Relaxed surfaces of Dy2ZrS5 (Pnma)

Miller indices refer to the conventional cell with roughly a = 11.6 Å, b = 7.7 Å, c = 7.3 Å. A slab's termination, or an adsorbate's site, needn't be the most stable one. Unless it was free, the lattice is the bulk crystal's, which may come from another functional.

A (001) slab (16 Dy, 40 S and 8 Zr atoms), relaxed in r2SCAN:
64
Lattice="7.7342 0 0 0 11.5788 0 0 0 29.0014" pbc="T T F"
S 1.934 2.369 7.615
S 3.975 10.335 7.766
S 7.626 10.335 7.766
S 5.801 2.221 7.911
S 1.934 5.988 8.407
Zr 1.934 11.574 8.573
S 5.801 5.906 8.8
Dy 0.052 7.837 9.029
Dy 3.815 7.837 9.029
Dy 0.028 3.594 9.104
Dy 3.839 3.594 9.104
Zr 5.801 0.09 9.397
S 0.255 1.055 10.246
S 3.612 1.055 10.246
S 5.801 9.176 10.434
S 1.934 9.458 10.374
S 5.801 3.505 11.242
S 1.934 3.69 11.429
S 0.254 6.827 11.527
S 3.613 6.827 11.527
Zr 5.801 5.877 12.225
S 5.801 0.067 12.268
Dy 3.89 9.536 12.513
Dy 7.711 9.536 12.513
Dy 0.005 2.1 12.804
Dy 3.862 2.1 12.804
S 1.934 11.57 13.056
Zr 1.934 5.707 13.267
S 4.15 4.692 13.884
S 7.451 4.692 13.884
S 5.801 7.912 13.949
S 1.934 8.202 14.055
S 1.934 2.413 14.946
S 5.801 2.122 15.053
S 4.15 10.482 15.118
S 7.451 10.482 15.118
Zr 1.934 11.497 15.735
S 1.934 5.78 15.946
Dy 0.005 7.889 16.198
Dy 3.862 7.889 16.198
Dy 3.89 3.747 16.488
Dy 7.711 3.747 16.488
S 5.801 5.857 16.734
Zr 5.801 0.088 16.776
S 0.254 1.037 17.474
S 3.613 1.037 17.474
S 1.934 9.479 17.573
S 5.801 9.294 17.759
S 5.801 3.387 18.567
S 1.934 3.668 18.627
S 0.255 6.845 18.755
S 3.612 6.845 18.755
Zr 5.801 5.879 19.604
Dy 0.028 9.384 19.897
Dy 3.839 9.384 19.897
Dy 0.052 2.048 19.972
Dy 3.815 2.048 19.972
S 5.801 0.117 20.201
Zr 1.934 5.784 20.428
S 1.934 0.198 20.594
S 5.801 8.011 21.09
S 3.975 4.545 21.235
S 7.626 4.545 21.235
S 1.934 8.158 21.386

A (011) slab (16 Dy, 40 S and 8 Zr atoms), relaxed in r2SCAN:
64
Lattice="10.6023 0 0 0 11.5788 0 0 0 25.6778" pbc="T T F"
Dy 9.85 2.321 8.04
Dy 4.548 3.468 8.04
S 3.804 0.958 8.08
S 6.986 2.194 8.087
S 1.685 3.595 8.087
S 9.105 4.831 8.08
S 0.557 0.047 9.025
S 5.858 5.742 9.025
S 2.634 6.892 8.963
S 7.935 10.477 8.963
Zr 5.724 0.109 9.427
Zr 0.422 5.68 9.427
S 10.346 8.163 9.8
S 5.045 9.206 9.8
Dy 7.47 7.883 10.104
Dy 2.168 9.485 10.104
Dy 2.068 1.964 10.344
Dy 7.37 3.826 10.344
S 9.821 2.408 10.637
S 4.52 3.381 10.637
Zr 3.903 5.931 10.97
Zr 9.204 11.437 10.97
S 3.827 0.062 11.307
S 6.912 1.147 11.319
S 1.61 4.643 11.319
S 9.129 5.727 11.307
S 5.932 6.834 12.155
S 0.631 10.534 12.155
S 2.69 7.892 12.323
S 7.991 9.476 12.323
Dy 10.328 7.86 12.597
Dy 5.027 9.508 12.597
Dy 4.894 2.07 13.081
Dy 10.195 3.719 13.081
S 1.93 2.102 13.355
S 7.231 3.687 13.355
S 9.29 1.045 13.523
S 3.989 4.745 13.523
S 0.792 5.851 14.371
S 8.31 6.936 14.359
S 3.009 10.432 14.359
S 6.093 11.517 14.371
Zr 0.717 0.141 14.708
Zr 6.018 5.648 14.708
S 5.401 8.197 15.041
S 0.1 9.171 15.041
Dy 2.551 7.753 15.334
Dy 7.853 9.615 15.334
Dy 7.752 2.094 15.574
Dy 2.451 3.696 15.574
S 4.876 2.373 15.878
S 10.177 3.416 15.878
Zr 9.498 5.899 16.251
Zr 4.197 11.469 16.251
S 1.986 1.102 16.714
S 7.287 4.687 16.714
S 4.063 5.837 16.653
S 9.364 11.532 16.653
S 0.816 6.747 17.597
S 8.236 7.984 17.591
Dy 5.372 8.111 17.638
Dy 0.071 9.257 17.638
S 2.935 9.385 17.591
S 6.117 10.621 17.597

A (103) slab (40 Dy, 100 S and 20 Zr atoms), relaxed in r2SCAN with the first 64 atoms held:
160
Lattice="7.7342 0 0 0 35.4854 0 0 0 28.0216" pbc="T T F"
S 5.801 3.59 11.908
Zr 1.934 29.635 11.935
Zr 5.801 12.028 11.963
Dy 3.887 33.486 12.012
Dy 7.714 33.486 12.012
S 1.934 3.859 12.129
S 5.801 0.107 12.229
S 1.934 9.764 12.172
S 1.934 17.785 12.216
S 5.801 9.43 12.267
Dy 3.887 15.683 12.301
Dy 7.714 15.683 12.301
S 4.152 28.502 12.308
S 7.45 28.502 12.308
S 4.152 22.568 12.403
S 7.45 22.568 12.403
S 0.285 12.917 12.758
S 3.583 12.917 12.758
S 0.285 6.983 12.853
S 3.583 6.983 12.853
S 5.801 17.7 12.946
Dy 0.02 19.802 12.86
Dy 3.847 19.802 12.86
S 1.934 26.056 12.894
S 1.934 35.378 12.932
S 5.801 25.722 12.989
S 5.801 31.627 13.032
Dy 0.02 1.999 13.149
Dy 3.847 1.999 13.149
Zr 5.801 5.85 13.226
Zr 1.934 23.457 13.198
S 1.934 31.895 13.253
Zr 1.934 5.484 14.301
S 5.801 14.925 14.275
Zr 5.801 23.362 14.329
Dy 3.887 9.335 14.379
Dy 7.714 9.335 14.379
S 1.934 15.193 14.495
S 1.934 21.098 14.538
S 5.801 11.442 14.595
S 5.801 20.764 14.633
S 1.934 29.119 14.582
S 4.152 4.351 14.674
S 7.45 4.351 14.674
Dy 3.887 27.017 14.668
Dy 7.714 27.017 14.668
S 4.152 33.903 14.769
S 7.45 33.903 14.769
S 0.285 24.251 15.125
S 3.583 24.251 15.125
S 0.285 18.317 15.219
S 3.583 18.317 15.219
Dy 0.02 31.137 15.226
Dy 3.847 31.137 15.226
S 1.934 1.905 15.261
S 1.934 11.227 15.298
S 5.801 29.035 15.312
S 5.801 1.571 15.355
S 5.801 7.476 15.399
Dy 0.02 13.334 15.515
Dy 3.847 13.334 15.515
S 1.934 7.744 15.619
Zr 5.801 17.184 15.593
Zr 1.934 34.792 15.564
S 5.801 31.805 6.929
S 4.002 0.085 7.471
S 7.6 0.085 7.471
S 0.115 20.223 8.034
S 3.753 20.223 8.034
S 1.934 3.496 8.136
Dy 4.005 32.995 8.255
Dy 7.596 32.995 8.255
S 5.801 3.318 8.382
Zr 1.934 1.032 8.569
Zr 5.801 18.972 8.891
Zr 5.801 0.99 9.363
S 5.801 27.757 9.435
S 5.801 24.174 9.523
S 1.934 6.751 9.63
Zr 1.934 18.599 9.563
S 4.052 17.325 9.683
S 7.549 17.325 9.683
Dy 3.917 22.279 9.758
Dy 7.684 22.279 9.758
Dy 0.042 4.346 9.911
Dy 3.826 4.346 9.911
S 4.001 11.132 9.901
S 7.6 11.132 9.901
S 1.934 27.878 9.862
S 5.801 33.796 9.934
S 1.934 33.972 9.861
S 1.934 24.156 10.121
S 5.801 6.498 10.243
S 0.192 31.093 10.314
S 3.675 31.093 10.314
S 0.266 1.597 10.433
S 3.601 1.597 10.433
S 1.934 14.692 10.54
Dy 0.076 8.509 10.617
Dy 3.791 8.509 10.617
Dy 3.885 26.319 10.722
Dy 7.717 26.319 10.722
S 5.801 20.45 10.836
Zr 5.801 29.83 10.843
Zr 1.934 12.232 10.892
S 5.801 14.445 10.875
S 1.934 20.688 10.944
S 5.801 26.241 16.641
Zr 5.801 34.697 16.601
Zr 1.934 16.972 16.672
Dy 0.013 20.528 16.817
Dy 3.854 20.528 16.817
S 1.934 26.512 16.771
S 1.934 32.373 16.917
S 5.801 32.14 17.039
S 1.934 4.931 17.148
S 4.14 9.787 17.088
S 7.462 9.787 17.088
Dy 3.934 2.951 17.153
Dy 7.667 2.951 17.153
S 4.064 15.762 17.24
S 7.537 15.762 17.24
S 5.801 22.747 17.33
S 0.271 0.039 17.401
S 3.596 0.039 17.401
S 0.261 29.52 17.505
S 3.606 29.52 17.505
Dy 3.925 7.092 17.628
Dy 7.676 7.092 17.628
S 1.934 13.058 17.594
S 5.801 12.88 17.68
S 5.801 18.981 17.675
S 5.801 4.876 17.78
Dy 0.07 24.686 17.765
Dy 3.797 24.686 17.765
S 1.934 22.759 18.021
Zr 1.934 10.401 18.143
S 1.934 19.096 18.07
Zr 5.801 28.439 18.158
Zr 5.801 10.379 18.964
Zr 1.934 28.157 18.959
S 5.801 1.92 19.243
S 1.934 8.074 19.153
Dy 0.033 31.717 19.153
Dy 3.834 31.717 19.153
Dy 0.139 13.861 19.278
Dy 3.728 13.861 19.278
S 5.801 7.927 19.428
S 1.934 2.131 19.473
S 3.982 26.795 19.52
S 7.62 26.795 19.52
Dy 0.059 0.25 19.92
Dy 3.808 0.25 19.92
S 5.801 33.821 19.884
S 0.142 11.289 20.061
S 3.725 11.289 20.061
S 5.801 30.142 20.069
S 1.934 33.786 20.255
S 1.934 30.221 20.4
S 1.934 15.027 20.626
